Relaxed point defects in InSbNi6 (P4/mmm)

Each is one defect in a periodic cell, named by the atoms that it adds and removes. Nearby atoms may have rearranged, and its site needn't be the most stable one. Unless it was free, the lattice is the bulk crystal's, which may come from another functional.

One interstitial H atom (HIn2Ni12Sb2), relaxed in r2SCAN with the lattice free:
17
Lattice="-3.6995 -3.6995 0 -7.399 0 0 18.4975 0 -7.3953" pbc="T T T"
In 7.443 -3.659 -7.343
In 11.143 -3.659 -7.343
Ni 9.293 -1.81 -7.349
Ni 12.993 -1.81 -7.317
Ni 5.594 -3.66 -5.475
Ni 9.293 -3.659 -5.475
Ni 7.444 -1.81 -5.475
Ni 11.142 -1.81 -5.475
Sb 0.044 -3.659 -3.677
Sb 3.744 -3.659 -3.677
Ni 1.894 -1.81 -3.67
Ni 5.594 -1.81 -3.653
Ni -5.505 -3.676 -1.838
Ni -1.805 -3.642 -1.838
Ni -3.638 -1.81 -1.838
Ni 0.027 -1.81 -1.838
H 1.894 -1.81 -1.726
